Relaxed structures: Fm-3m Ar(100) on P42/mnm SnO2(100)

6 cells of Ar(100) on 5 of SnO2(100), with [01-3] along [012]; the film is strained by −2.1% and −3.2% in the plane and +4.2% along its normal. The learned potential PET-MAD placed the film on the substrate, for up to three pairs of terminations. DFT then relaxed up to 6 Å on each side of the interface, with the rest of the substrate held and the rest of the film rigid, and the same atoms of each slab alone.

The interface (Ar42O80Sn40), relaxed in r2SCAN+rVV10:
162
Lattice="-6.4097 4.7519 0 -3.2048 -9.5039 0 0 0 51.84" pbc="T T F"
O -3.206 -7.779 6.559
O -6.411 -3.027 6.559
O -3.206 -3.027 6.559
O -6.41 1.725 6.559
O -3.206 1.725 6.559
Sn -4.808 -7.183 7.594
Sn -8.013 -2.431 7.594
Sn -4.808 -2.431 7.594
Sn -1.603 -2.431 7.594
Sn -4.808 2.321 7.594
O -6.41 -6.079 8.453
O -3.205 -6.079 8.453
O -6.41 -1.327 8.453
O -3.205 -1.327 8.453
O -6.41 3.425 8.453
O -8.013 -3.779 9.111
O -4.809 -3.779 9.111
O -1.604 -3.779 9.111
O -4.809 0.973 9.111
O -1.604 0.973 9.111
Sn -3.206 -9.499 9.995
Sn -6.411 -4.747 9.995
Sn -3.206 -4.747 9.995
Sn -6.411 0.005 9.995
Sn -3.206 0.005 9.995
O -8.013 -5.681 10.903
O -4.809 -5.681 10.903
O -8.013 -0.93 10.903
O -4.809 -0.93 10.903
O -1.604 -0.93 10.903
O -3.205 -8.053 11.454
O -6.41 -3.301 11.454
O -3.205 -3.301 11.454
O -6.41 1.451 11.454
O -3.205 1.451 11.454
Sn -4.807 -7.128 12.367
Sn -8.012 -2.376 12.367
Sn -4.807 -2.376 12.367
Sn -1.602 -2.376 12.367
Sn -4.807 2.376 12.367
O -6.41 -6.204 13.291
O -3.205 -6.204 13.291
O -6.41 -1.452 13.291
O -3.205 -1.452 13.291
O -6.41 3.3 13.291
O -8.012 -3.828 13.82
O -4.807 -3.828 13.82
O -1.602 -3.828 13.82
O -4.807 0.923 13.82
O -1.602 0.924 13.82
Sn -6.41 -4.752 14.743
Sn -3.205 -4.752 14.743
Sn -6.41 0 14.743
Sn -3.205 0 14.743
Sn 0 0 14.743
O -8.012 -5.676 15.667
O -4.807 -5.676 15.667
O -8.012 -0.924 15.667
O -4.807 -0.923 15.667
O -1.602 -0.923 15.667
O -3.205 -8.052 16.196
O -6.41 -3.299 16.196
O -3.205 -3.3 16.196
O -6.41 1.452 16.196
O -3.205 1.452 16.196
Sn -4.807 -7.128 17.119
Sn -8.012 -2.376 17.119
Sn -4.807 -2.376 17.119
Sn -1.602 -2.376 17.119
Sn -4.807 2.376 17.119
O -6.41 -6.204 18.043
O -3.205 -6.204 18.043
O -6.41 -1.452 18.043
O -3.205 -1.452 18.043
O -6.41 3.3 18.043
O -8.012 -3.828 18.572
O -4.807 -3.828 18.572
O -1.602 -3.828 18.572
O -4.807 0.923 18.572
O -1.602 0.924 18.572
Sn -6.41 -4.752 19.495
Sn -3.205 -4.752 19.495
Sn -6.41 0 19.495
Sn -3.205 0 19.495
Sn 0 0 19.495
O -8.012 -5.681 20.405
O -4.808 -5.681 20.406
O -8.012 -0.929 20.406
O -4.807 -0.929 20.404
O -1.602 -0.928 20.407
O -3.206 -8.062 20.962
O -6.41 -3.311 20.96
O -3.205 -3.308 20.959
O -6.41 1.441 20.963
O -3.206 1.443 20.962
Sn -4.808 -7.123 21.869
Sn -8.013 -2.372 21.867
Sn -4.807 -2.372 21.866
Sn -1.603 -2.369 21.869
Sn -4.808 2.382 21.869
O -6.411 -6.147 22.749
O -6.41 -1.395 22.741
O -3.205 -1.394 22.748
O -3.206 -6.149 22.75
O -6.41 3.358 22.752
O -8.013 -3.694 23.417
O -4.809 -3.695 23.416
O -1.605 -3.693 23.415
O -4.807 1.06 23.421
O -1.603 1.058 23.419
Sn -6.412 -4.81 24.268
Sn -3.208 -4.806 24.268
Sn -6.411 -0.059 24.258
Sn -3.205 -0.06 24.271
Sn -6.41 4.698 24.273
O -8.012 -5.426 25.298
O -4.811 -5.426 25.293
O -8.011 -0.678 25.281
O -4.813 -0.693 25.278
O -1.601 -0.677 25.296
Ar -3.17 -2.887 27.221
Ar -3.089 -7.465 27.27
Ar -3.368 1.53 27.363
Ar -6.341 -4.304 28.146
Ar -6.546 -0.449 28.148
Ar -6.362 3.367 28.246
Ar -3.383 -5.02 30.511
Ar -6.674 -6.595 30.949
Ar -2.331 -0.477 30.866
Ar -8.724 -3.634 30.955
Ar -5.448 -2.128 31.048
Ar -6.688 1.317 31.16
Ar -4.48 -7.506 33.703
Ar -6.082 -4.338 33.703
Ar -2.878 -2.754 33.703
Ar -7.685 -1.17 33.703
Ar -4.48 0.414 33.703
Ar -6.082 3.582 33.703
Ar -6.884 -6.714 36.4
Ar -3.679 -5.13 36.4
Ar -8.486 -3.546 36.4
Ar -5.281 -1.962 36.4
Ar -2.076 -0.378 36.4
Ar -6.884 1.206 36.4
Ar -4.48 -7.506 39.097
Ar -6.082 -4.338 39.097
Ar -2.878 -2.754 39.097
Ar -7.685 -1.17 39.097
Ar -4.48 0.414 39.097
Ar -6.082 3.582 39.097
Ar -6.896 -6.724 41.958
Ar -3.691 -5.14 41.958
Ar -8.498 -3.556 41.958
Ar -5.293 -1.972 41.958
Ar -2.088 -0.388 41.958
Ar -6.896 1.196 41.958
Ar -4.516 -7.533 44.742
Ar -6.118 -4.365 44.742
Ar -2.913 -2.781 44.742
Ar -7.721 -1.197 44.742
Ar -4.516 0.387 44.742
Ar -6.118 3.555 44.742

The strained slab of Fm-3m Ar(100) alone (Ar42), relaxed in r2SCAN+rVV10:
42
Lattice="-6.4097 4.7519 0 -3.2048 -9.5039 0 0 0 30.72" pbc="T T F"
Ar -3.032 -7.346 6.537
Ar -3.505 -2.229 6.649
Ar -3.399 1.398 6.989
Ar -6.276 -4.489 7.1
Ar -6.809 -0.163 7.109
Ar -6.426 3.391 7.487
Ar -3.374 -4.887 9.32
Ar -5.666 -2.18 10.014
Ar -2.514 -0.574 10.027
Ar -8.95 -3.585 10.114
Ar -6.616 -6.489 10.317
Ar -6.664 1.31 10.493
Ar -4.303 -7.368 13.143
Ar -5.905 -4.2 13.143
Ar -2.7 -2.616 13.143
Ar -7.508 -1.032 13.143
Ar -4.303 0.552 13.143
Ar -5.905 3.72 13.143
Ar -6.707 -6.576 15.84
Ar -3.502 -4.992 15.84
Ar -8.309 -3.408 15.84
Ar -5.104 -1.824 15.84
Ar -1.899 -0.24 15.84
Ar -6.707 1.344 15.84
Ar -4.303 -7.368 18.537
Ar -5.905 -4.2 18.537
Ar -2.7 -2.616 18.537
Ar -7.508 -1.032 18.537
Ar -4.303 0.552 18.537
Ar -5.905 3.72 18.537
Ar -6.718 -6.586 21.398
Ar -3.514 -5.002 21.398
Ar -8.321 -3.418 21.398
Ar -5.116 -1.834 21.398
Ar -1.911 -0.25 21.398
Ar -6.718 1.334 21.398
Ar -4.339 -7.396 24.183
Ar -5.941 -4.228 24.183
Ar -2.736 -2.644 24.183
Ar -7.543 -1.06 24.183
Ar -4.339 0.524 24.183
Ar -5.941 3.692 24.183
